Crystal record: PdAuAg (C2)

The starting structure is a guess, made by putting other elements into another crystal's structure, and relaxing or resizing it with learned potentials.

Method
r2SCAN: meta-GGA DFT (our DFT code), gave the structure
PBEsol: plane-wave DFT (our DFT code), relaxed for itself
PET-MAD-S 1.6: machine-learned potential, relaxed for itself

Computing times, on virtual CPUs of a shared AMD EPYC server
Method | k-points | One run
r2SCAN (our DFT code) | 9×9×8 | 3.3 min on 1 CPU
r2SCAN (VASP) | 9×9×8 | not given
PBEsol (our DFT code) | 9×9×8 | 2.2 min on 1 CPU
r2SCAN+SOC (our DFT code) | 9×9×8 | 3 min on 2 CPUs
HSE06 (our DFT code) | 9×9×8 | 2.5 min on 8 CPUs
PET-MAD-S 1.6 | n/a | under 1 s on 1 CPU
One run is the wall time to compute the 6-atom cell from scratch, at fixed geometry with those k-points, plus any analysis of its bands, orbitals and charges, which differs between methods.

The density of states is a broadened average over interpolated bands, and can be 20% or more from the value at the Fermi level itself.

Structure
The crystal is monoclinic (C2). Its primitive cell in fractional coordinates:
a, b, c = 4.949, 4.949, 4.945 Å; α, β, γ = 99.69°, 99.69°, 120.02°
Pd 0.9994 0.0006 0
Pd 0.6644 0.3356 0
Ag 0.8307 0.1693 0.5
Ag 0.4983 0.5017 0.5
Au 0.3312 0.6688 0
Au 0.1616 0.8384 0.5

Properties
Property | r2SCAN | PBEsol | PET-MAD-S 1.6
Formation energy (eV/atom) | −0.125 | −0.097 | −0.087
Volume per atom (Å³) | 16.45 | 15.95 | 16.56
Bulk modulus (GPa) | n/a | 166 | 124
Density of states at E_F (states/eV per atom) | 0.29 | 0.32 | n/a
Shear modulus (GPa) | n/a | 47 | 33
Debye temperature from elasticity (K) | n/a | 242 | 205
Highest phonon at Γ (cm⁻¹) | n/a | 195 | 176

It has no band gap in r2SCAN. It has none in HSE06 either.

Stability
At 0 K, PBEsol finds no imaginary vibration at the zone centre.